Relaxed structures: NbRhNi2

In NbRhNi2, one Rh atom in 8 was replaced by Ru or Pd. All runs used one cell of 32 atoms, in which the atoms and the lattice relaxed.

NbRhNi2 (Pmmn), relaxed in PBEsol:
{"group": "Pmmn", "origin": 2, "cell": {"a": 4.228, "b": 5.24, "c": 4.591}, "sites": [["Nb", "2a", 0.25, 0.25, 0.836], ["Ni", "4e", 0.25, 0.001, 0.3411], ["Rh", "2b", 0.25, 0.75, 0.8192]]}

NbRhNi2 (Pmmn), relaxed in r2SCAN+rVV10:
{"group": "Pmmn", "origin": 2, "cell": {"a": 4.234, "b": 5.245, "c": 4.601}, "sites": [["Nb", "2a", 0.25, 0.25, 0.8357], ["Ni", "4e", 0.25, 0.0013, 0.3419], ["Rh", "2b", 0.25, 0.75, 0.8193]]}

NbRhNi2 (Pmmn), relaxed in HSE06:
{"group": "Pmmn", "origin": 2, "cell": {"a": 4.229, "b": 5.217, "c": 4.619}, "sites": [["Nb", "2a", 0.25, 0.25, 0.8355], ["Ni", "4e", 0.25, 0.0012, 0.3426], ["Rh", "2b", 0.25, 0.75, 0.8253]]}

NbRhNi2 (Pmmn), relaxed in HSEsol:
{"group": "Pmmn", "origin": 2, "cell": {"a": 4.195, "b": 5.177, "c": 4.578}, "sites": [["Nb", "2a", 0.25, 0.25, 0.8347], ["Ni", "4e", 0.25, 0.0011, 0.3422], ["Rh", "2b", 0.25, 0.75, 0.824]]}

Ru substituting for Rh in NbRhNi2 (Pmmn), 1 in 8, relaxed in r2SCAN:
{"group": "Imm2", "cell": {"a": 8.479, "b": 10.526, "c": 9.242}, "sites": [["Nb", "4c", 0.2482, 0, 0.3315], ["Nb", "4c", 0.2497, 0.5, 0.3322], ["Nb", "4d", 0, 0.2486, 0.1684], ["Nb", "4d", 0, 0.2506, 0.668], ["Ni", "4d", 0, 0.125, 0.9214], ["Ni", "4d", 0, 0.1254, 0.4215], ["Ni", "4d", 0, 0.3743, 0.9212], ["Ni", "4d", 0, 0.3743, 0.4212], ["Ni", "8e", 0.2492, 0.1243, 0.0784], ["Ni", "8e", 0.2494, 0.1244, 0.5791], ["Rh", "2a", 0, 0, 0.6602], ["Rh", "2b", 0, 0.5, 0.1595], ["Rh", "2b", 0, 0.5, 0.6593], ["Rh", "8e", 0.2494, 0.2496, 0.8401], ["Ru", "2a", 0, 0, 0.1597]]}

Ru substituting for Rh in NbRhNi2 (Pmmn), 1 in 8, relaxed in PBEsol:
{"group": "Imm2", "cell": {"a": 8.443, "b": 10.486, "c": 9.193}, "sites": [["Nb", "4c", 0.2484, 0, 0.3316], ["Nb", "4c", 0.2497, 0.5, 0.3323], ["Nb", "4d", 0, 0.2487, 0.1683], ["Nb", "4d", 0, 0.2506, 0.668], ["Ni", "4d", 0, 0.1249, 0.9209], ["Ni", "4d", 0, 0.1253, 0.4211], ["Ni", "4d", 0, 0.3745, 0.4208], ["Ni", "4d", 0, 0.3745, 0.9207], ["Ni", "8e", 0.2493, 0.1244, 0.0788], ["Ni", "8e", 0.2494, 0.1245, 0.5796], ["Rh", "2a", 0, 0, 0.6601], ["Rh", "2b", 0, 0.5, 0.1594], ["Rh", "2b", 0, 0.5, 0.6591], ["Rh", "8e", 0.2495, 0.2497, 0.8403], ["Ru", "2a", 0, 0, 0.1596]]}

Ru substituting for Rh in NbRhNi2 (Pmmn), 1 in 8, relaxed in r2SCAN+rVV10:
{"group": "Imm2", "cell": {"a": 8.455, "b": 10.496, "c": 9.21}, "sites": [["Nb", "4c", 0.2483, 0, 0.3318], ["Nb", "4c", 0.2497, 0.5, 0.3324], ["Nb", "4d", 0, 0.2486, 0.1682], ["Nb", "4d", 0, 0.2506, 0.6678], ["Ni", "4d", 0, 0.125, 0.9212], ["Ni", "4d", 0, 0.1254, 0.4214], ["Ni", "4d", 0, 0.3743, 0.9211], ["Ni", "4d", 0, 0.3744, 0.4211], ["Ni", "8e", 0.2492, 0.1243, 0.0784], ["Ni", "8e", 0.2494, 0.1244, 0.5792], ["Rh", "2a", 0, 0, 0.6601], ["Rh", "2b", 0, 0.5, 0.1594], ["Rh", "2b", 0, 0.5, 0.6592], ["Rh", "8e", 0.2495, 0.2497, 0.8402], ["Ru", "2a", 0, 0, 0.1596]]}

Ru substituting for Rh in NbRhNi2 (Pmmn), 1 in 8, relaxed in HSE06:
{"group": "Imm2", "cell": {"a": 8.44, "b": 10.443, "c": 9.247}, "sites": [["Nb", "4c", 0.2475, 0, 0.332], ["Nb", "4c", 0.2498, 0.5, 0.3327], ["Nb", "4d", 0, 0.2485, 0.1684], ["Nb", "4d", 0, 0.2506, 0.6675], ["Ni", "4d", 0, 0.125, 0.9215], ["Ni", "4d", 0, 0.1254, 0.4214], ["Ni", "4d", 0, 0.3744, 0.4214], ["Ni", "4d", 0, 0.3745, 0.9213], ["Ni", "8e", 0.2489, 0.1243, 0.0783], ["Ni", "8e", 0.2493, 0.1244, 0.579], ["Rh", "2a", 0, 0, 0.6628], ["Rh", "2b", 0, 0.5, 0.1622], ["Rh", "2b", 0, 0.5, 0.6619], ["Rh", "8e", 0.2492, 0.2494, 0.8375], ["Ru", "2a", 0, 0, 0.1616]]}

Ru substituting for Rh in NbRhNi2 (Pmmn), 1 in 8, relaxed in HSEsol:
{"group": "Imm2", "cell": {"a": 8.374, "b": 10.363, "c": 9.162}, "sites": [["Nb", "4c", 0.2477, 0, 0.3325], ["Nb", "4c", 0.2498, 0.5, 0.3331], ["Nb", "4d", 0, 0.2486, 0.1679], ["Nb", "4d", 0, 0.2506, 0.6671], ["Ni", "4d", 0, 0.125, 0.9213], ["Ni", "4d", 0, 0.1253, 0.4212], ["Ni", "4d", 0, 0.3745, 0.4211], ["Ni", "4d", 0, 0.3746, 0.9211], ["Ni", "8e", 0.249, 0.1245, 0.0785], ["Ni", "8e", 0.2493, 0.1245, 0.5792], ["Rh", "2a", 0, 0, 0.662], ["Rh", "2b", 0, 0.5, 0.1614], ["Rh", "2b", 0, 0.5, 0.6612], ["Rh", "8e", 0.2493, 0.2495, 0.8382], ["Ru", "2a", 0, 0, 0.161]]}

Pd substituting for Rh in NbRhNi2 (Pmmn), 1 in 8, relaxed in r2SCAN:
{"group": "Imm2", "cell": {"a": 8.513, "b": 10.53, "c": 9.228}, "sites": [["Nb", "4c", 0.2469, 0.5, 0.8337], ["Nb", "4c", 0.2494, 0, 0.8318], ["Nb", "4d", 0, 0.2493, 0.6683], ["Nb", "4d", 0, 0.2529, 0.1682], ["Ni", "4d", 0, 0.1253, 0.4205], ["Ni", "4d", 0, 0.1274, 0.9202], ["Ni", "4d", 0, 0.3741, 0.9209], ["Ni", "4d", 0, 0.3742, 0.421], ["Ni", "8e", 0.2488, 0.3753, 0.5793], ["Ni", "8e", 0.2498, 0.3757, 0.079], ["Pd", "2a", 0, 0, 0.1582], ["Rh", "2a", 0, 0, 0.6593], ["Rh", "2b", 0, 0.5, 0.1597], ["Rh", "2b", 0, 0.5, 0.6595], ["Rh", "8e", 0.2492, 0.2496, 0.3402]]}

Pd substituting for Rh in NbRhNi2 (Pmmn), 1 in 8, relaxed in PBEsol:
{"group": "Imm2", "cell": {"a": 8.477, "b": 10.489, "c": 9.179}, "sites": [["Nb", "4c", 0.2471, 0.5, 0.8336], ["Nb", "4c", 0.2494, 0, 0.8319], ["Nb", "4d", 0, 0.2493, 0.6682], ["Nb", "4d", 0, 0.2527, 0.1681], ["Ni", "4d", 0, 0.1252, 0.42], ["Ni", "4d", 0, 0.1271, 0.9197], ["Ni", "4d", 0, 0.3743, 0.9204], ["Ni", "4d", 0, 0.3745, 0.4205], ["Ni", "8e", 0.2489, 0.3751, 0.5798], ["Ni", "8e", 0.2499, 0.3755, 0.0795], ["Pd", "2a", 0, 0, 0.1582], ["Rh", "2a", 0, 0, 0.6591], ["Rh", "2b", 0, 0.5, 0.1595], ["Rh", "2b", 0, 0.5, 0.6594], ["Rh", "8e", 0.2493, 0.2496, 0.3404]]}

Pd substituting for Rh in NbRhNi2 (Pmmn), 1 in 8, relaxed in r2SCAN+rVV10:
{"group": "Imm2", "cell": {"a": 8.489, "b": 10.499, "c": 9.196}, "sites": [["Nb", "4c", 0.247, 0.5, 0.8338], ["Nb", "4c", 0.2494, 0, 0.832], ["Nb", "4d", 0, 0.2493, 0.6681], ["Nb", "4d", 0, 0.2528, 0.168], ["Ni", "4d", 0, 0.1253, 0.4204], ["Ni", "4d", 0, 0.1273, 0.9201], ["Ni", "4d", 0, 0.3741, 0.9208], ["Ni", "4d", 0, 0.3743, 0.4209], ["Ni", "8e", 0.2488, 0.3753, 0.5794], ["Ni", "8e", 0.2499, 0.3756, 0.0791], ["Pd", "2a", 0, 0, 0.1581], ["Rh", "2a", 0, 0, 0.6591], ["Rh", "2b", 0, 0.5, 0.1596], ["Rh", "2b", 0, 0.5, 0.6594], ["Rh", "8e", 0.2492, 0.2496, 0.3404]]}

Pd substituting for Rh in NbRhNi2 (Pmmn), 1 in 8, relaxed in HSE06:
{"group": "Imm2", "cell": {"a": 8.483, "b": 10.442, "c": 9.233}, "sites": [["Nb", "4c", 0.2462, 0.5, 0.8342], ["Nb", "4c", 0.2492, 0, 0.8319], ["Nb", "4d", 0, 0.2492, 0.6682], ["Nb", "4d", 0, 0.2535, 0.1682], ["Ni", "4d", 0, 0.1251, 0.4208], ["Ni", "4d", 0, 0.127, 0.9206], ["Ni", "4d", 0, 0.3742, 0.9212], ["Ni", "4d", 0, 0.3743, 0.4212], ["Ni", "8e", 0.2487, 0.3752, 0.579], ["Ni", "8e", 0.2498, 0.3755, 0.0786], ["Pd", "2a", 0, 0, 0.1611], ["Rh", "2a", 0, 0, 0.6617], ["Rh", "2b", 0, 0.5, 0.1625], ["Rh", "2b", 0, 0.5, 0.6621], ["Rh", "8e", 0.2491, 0.2495, 0.3374]]}

Pd substituting for Rh in NbRhNi2 (Pmmn), 1 in 8, relaxed in HSEsol:
{"group": "Imm2", "cell": {"a": 8.415, "b": 10.361, "c": 9.148}, "sites": [["Nb", "4c", 0.2465, 0.5, 0.8345], ["Nb", "4c", 0.2493, 0, 0.8324], ["Nb", "4d", 0, 0.2492, 0.6677], ["Nb", "4d", 0, 0.2533, 0.1677], ["Ni", "4d", 0, 0.125, 0.4205], ["Ni", "4d", 0, 0.1268, 0.9204], ["Ni", "4d", 0, 0.3742, 0.921], ["Ni", "4d", 0, 0.3744, 0.421], ["Ni", "8e", 0.2488, 0.3751, 0.5792], ["Ni", "8e", 0.2498, 0.3754, 0.0789], ["Pd", "2a", 0, 0, 0.1606], ["Rh", "2a", 0, 0, 0.6609], ["Rh", "2b", 0, 0.5, 0.1617], ["Rh", "2b", 0, 0.5, 0.6613], ["Rh", "8e", 0.2492, 0.2495, 0.3382]]}
